Relaxed structures: Im-3m Li(100) on P63/mmc V2GaC(0001)

3 cells of Li(100) on 5 of V2GaC(0001), with [01-1] along [1-100]; the film is strained by +2.7% and −1.2% in the plane and −0.7% along its normal. The learned potential PET-MAD placed the film on the substrate, for up to three pairs of terminations. DFT then relaxed up to 6 Å on each side of the interface, with the rest of the substrate held and the rest of the film rigid, and the same atoms of each slab alone.

The interface (C10Ga10Li21V20), relaxed in r2SCAN+rVV10:
61
Lattice="0 5.0438 0 -7.2801 -2.5219 0 0 0 35.84" pbc="T T F"
Ga -4.367 -0.835 6.564
Ga -5.823 1.687 6.564
Ga -2.911 1.687 6.564
Ga 0.001 1.686 6.564
Ga -1.455 4.208 6.564
V -5.824 -1.679 8.649
V -4.368 0.843 8.649
V -1.456 0.843 8.649
V -2.912 3.365 8.649
V 0 3.365 8.649
C -5.826 0.003 9.75
C -2.914 0.003 9.75
C -0.002 0.003 9.75
C -4.37 2.525 9.75
C -1.458 2.525 9.75
V -4.369 -0.838 10.852
V -5.825 1.684 10.852
V -2.913 1.684 10.852
V -0.001 1.684 10.852
V -1.457 4.206 10.852
Ga -5.824 -1.686 12.93
Ga -4.368 0.836 12.93
Ga -1.455 0.834 12.931
Ga -2.912 3.357 12.931
Ga -0.001 3.356 12.931
V -7.278 -0.845 15.024
V -4.366 -0.838 15.023
V -5.823 1.683 15.023
V -2.909 1.678 15.022
V -1.453 4.204 15.025
C -5.823 -0.001 16.128
C -2.918 0 16.141
C -7.272 2.522 16.145
C -4.365 2.521 16.128
C -1.454 2.516 16.13
V -5.803 -1.672 17.195
V -4.392 0.85 17.193
V -1.461 0.838 17.187
V -2.912 3.35 17.182
V -0.002 3.348 17.184
Li -3.03 -0.079 19.44
Li -7.166 2.447 19.437
Li -1.459 2.407 19.595
Li -5.941 -0.094 19.833
Li -4.261 2.422 19.829
Li -1.45 -0.287 21.562
Li -4.1 -0.288 22.427
Li -6.081 2.224 22.427
Li -1.454 2.226 22.592
Li -6.304 -0.302 24.367
Li -1.451 -0.302 24.367
Li -3.877 2.22 24.367
Li -3.88 -0.299 26.04
Li -6.307 2.223 26.04
Li -1.454 2.223 26.04
Li -6.307 -0.294 27.696
Li -1.454 -0.294 27.696
Li -3.881 2.228 27.696
Li -3.884 -0.291 29.53
Li -6.311 2.231 29.53
Li -1.457 2.231 29.53

The strained slab of Im-3m Li(100) alone (Li21), relaxed in r2SCAN+rVV10:
21
Lattice="0 5.0438 0 -7.2801 -2.5219 0 0 0 24" pbc="T T F"
Li -3.89 -0.288 6.852
Li -6.314 2.232 6.857
Li -1.46 2.227 6.868
Li -6.306 -0.298 8.682
Li -1.458 -0.301 8.69
Li -3.889 2.225 8.681
Li -3.882 -0.303 10.329
Li -6.31 2.218 10.33
Li -1.456 2.218 10.325
Li -6.307 -0.307 11.985
Li -1.454 -0.307 11.985
Li -3.88 2.215 11.985
Li -3.883 -0.304 13.657
Li -6.31 2.218 13.657
Li -1.456 2.218 13.657
Li -6.31 -0.299 15.314
Li -1.457 -0.299 15.314
Li -3.884 2.223 15.314
Li -3.887 -0.296 17.148
Li -6.314 2.225 17.148
Li -1.46 2.225 17.148

The interface (C10Ga10Li21V20), relaxed in r2SCAN+rVV10:
61
Lattice="0 5.0438 0 -7.2801 -2.5219 0 0 0 35.84" pbc="T T F"
V -4.369 -0.842 6.656
V -5.825 1.68 6.656
V -2.913 1.68 6.656
V -0.001 1.68 6.656
V -1.457 4.202 6.656
C -5.823 0 7.697
C -2.911 0 7.697
C 0.001 0 7.697
C -4.367 2.522 7.697
C -1.455 2.522 7.697
V -5.822 -1.681 8.799
V -7.278 0.841 8.799
V -4.366 0.841 8.799
V -1.454 0.841 8.799
V -2.91 3.362 8.799
Ga -4.368 -0.841 10.897
Ga -5.824 1.681 10.897
Ga -2.912 1.681 10.897
Ga 0 1.681 10.897
Ga -1.456 4.203 10.897
V -5.818 -1.687 12.987
V -7.277 0.838 12.982
V -4.367 0.841 12.989
V -1.458 0.838 12.982
V -2.913 3.357 12.988
C -5.826 0.002 14.088
C -2.913 0.001 14.088
C -7.279 2.519 14.084
C -4.369 2.514 14.106
C -1.46 2.519 14.085
V -4.371 -0.835 15.166
V -5.835 1.679 15.191
V -2.907 1.679 15.19
V -0.007 1.682 15.161
V -1.454 4.204 15.162
Ga -5.805 -1.621 17.303
Ga -1.33 0.741 17.335
Ga -4.373 0.814 17.317
Ga -0.12 3.267 17.336
Ga -2.931 3.428 17.302
Li -5.945 1.691 19.187
Li -2.796 1.689 19.176
Li -4.37 -0.849 19.387
Li -7.184 -0.857 19.547
Li -1.562 4.192 19.546
Li -4.362 1.671 21.261
Li -1.714 1.647 22.134
Li -7.034 1.659 22.14
Li -4.424 -0.858 22.364
Li -6.825 -0.866 24.14
Li -4.398 1.655 24.14
Li -1.972 4.177 24.14
Li -4.401 -0.864 25.813
Li -6.828 1.658 25.813
Li -1.974 1.658 25.813
Li -6.828 -0.858 27.469
Li -4.402 1.663 27.469
Li -1.975 4.185 27.469
Li -4.405 -0.856 29.303
Li -6.832 1.666 29.303
Li -1.978 1.666 29.303
